Relaxed structures: Pm-3m FeCo(110) on Pm-3m HfRu(110)

4 cells of FeCo(110) on 3 of HfRu(110), with [001] along [1-11]; the film is strained by −1.4% and −1.4% in the plane and +1.6% along its normal. The learned potential PET-MAD placed the film on the substrate, for up to three pairs of terminations. DFT then relaxed up to 6 Å on each side of the interface, with the rest of the substrate held and the rest of the film rigid, and the same atoms of each slab alone.

The interface (24 Co, 24 Fe, 18 Hf and 18 Ru atoms), relaxed in r2SCAN+rVV10:
84
Lattice="3.2194 4.553 0 -6.4389 4.553 0 0 0 38.4" pbc="T T F"
Hf -3.214 2.275 7.258
Hf 0.005 2.275 7.258
Hf -3.214 6.828 7.258
Ru -4.824 4.545 7.481
Ru -1.604 4.545 7.481
Ru 1.615 4.545 7.481
Hf -6.435 4.551 9.549
Hf -3.216 4.551 9.549
Hf 0.004 4.551 9.549
Ru -1.609 2.274 9.598
Ru -4.829 6.827 9.598
Ru -1.609 6.827 9.598
Hf -3.219 2.276 11.883
Hf 0 2.276 11.883
Ru -4.829 4.553 11.883
Ru -1.61 4.553 11.883
Ru 1.61 4.553 11.883
Hf -3.219 6.829 11.883
Ru -1.608 2.277 14.145
Ru 1.609 2.277 14.148
Ru -1.613 6.829 14.145
Hf -0.001 0.001 14.154
Hf -3.221 4.552 14.153
Hf -0.001 4.554 14.154
Hf -3.221 2.277 16.45
Ru -4.838 4.546 16.413
Ru -1.611 4.553 16.403
Ru 1.616 4.56 16.413
Hf 0.008 2.282 16.46
Hf -3.23 6.825 16.459
Ru -1.56 2.294 18.676
Ru 1.608 2.277 18.709
Hf -3.234 4.512 18.712
Hf 0.009 4.596 18.713
Ru -1.665 6.813 18.677
Hf -0.002 0.002 18.754
Fe -0.021 3.33 21.009
Fe -4.796 3.418 20.968
Co 2.383 3.419 21.034
Co -5.599 5.685 21.035
Fe 1.579 5.686 20.968
Fe -3.196 5.774 21.011
Co -2.412 3.438 21.07
Co -0.804 5.668 21.07
Fe -3.218 2.276 23.009
Co -0.806 2.259 23.033
Co 0.807 4.547 23.033
Fe -6.437 4.552 23.008
Co -4.022 4.557 23.033
Fe -1.608 4.552 23.01
Fe -4.827 6.829 23.022
Co -2.41 6.845 23.033
Co 0.804 1.138 25.032
Fe -4.825 3.415 25.031
Co -2.412 3.415 25.031
Fe 0 3.415 25.028
Fe -3.217 5.691 25.028
Co -0.805 5.691 25.032
Fe 1.608 5.69 25.031
Co -4.021 7.968 25.032
Fe 0 0 27.04
Fe -3.219 2.277 27.04
Co -0.804 2.277 27.04
Fe 1.61 2.277 27.04
Co -4.024 4.553 27.04
Fe -1.609 4.553 27.04
Co 0.805 4.553 27.04
Co -2.414 6.83 27.04
Fe -1.609 1.139 29.071
Co 0.805 1.139 29.071
Fe -4.829 3.415 29.071
Co -2.414 3.415 29.071
Fe 0 3.415 29.071
Co 2.415 3.415 29.071
Fe -3.219 5.692 29.071
Co -0.804 5.692 29.071
Fe 0 0 31.101
Fe -3.219 2.277 31.101
Co -0.804 2.277 31.101
Fe 1.61 2.277 31.101
Co -4.024 4.553 31.101
Fe -1.609 4.553 31.101
Co 0.805 4.553 31.101
Co -2.414 6.83 31.101

The strained slab of Pm-3m FeCo(110) alone (24 Co and 24 Fe atoms), relaxed in r2SCAN+rVV10:
48
Lattice="3.2194 4.553 0 -6.4389 4.553 0 0 0 24" pbc="T T F"
Fe -1.606 1.141 6.958
Fe -4.825 3.418 6.958
Fe 0.004 3.418 6.958
Fe -3.216 5.694 6.958
Co -2.411 3.418 7.072
Co -5.63 5.694 7.072
Co -0.801 5.694 7.072
Co -4.02 7.971 7.072
Fe -3.215 2.279 8.977
Co -0.801 2.279 8.997
Fe -6.435 4.556 8.977
Co -4.02 4.556 8.997
Fe -1.606 4.556 8.977
Co 0.809 4.556 8.997
Fe -4.825 6.832 8.977
Co -2.411 6.832 8.997
Fe -1.606 1.141 11.006
Fe -4.825 3.417 11.006
Co -2.41 3.417 11.01
Fe 0.004 3.417 11.006
Co -5.63 5.694 11.01
Fe -3.215 5.694 11.006
Co -0.801 5.694 11.01
Co -4.02 7.97 11.01
Fe -3.215 2.279 13.015
Co -0.801 2.279 13.015
Fe -6.435 4.556 13.015
Co -4.02 4.556 13.015
Fe -1.606 4.556 13.015
Co 0.809 4.556 13.015
Fe -4.825 6.832 13.015
Co -2.41 6.832 13.015
Fe -1.606 1.141 15.046
Fe -4.825 3.417 15.046
Co -2.41 3.417 15.046
Fe 0.004 3.417 15.046
Co -5.63 5.694 15.046
Fe -3.215 5.694 15.046
Co -0.801 5.694 15.046
Co -4.02 7.97 15.046
Fe -3.215 2.279 17.077
Co -0.801 2.279 17.077
Fe -6.435 4.556 17.077
Co -4.02 4.556 17.077
Fe -1.606 4.556 17.077
Co 0.809 4.556 17.077
Fe -4.825 6.832 17.077
Co -2.41 6.832 17.077
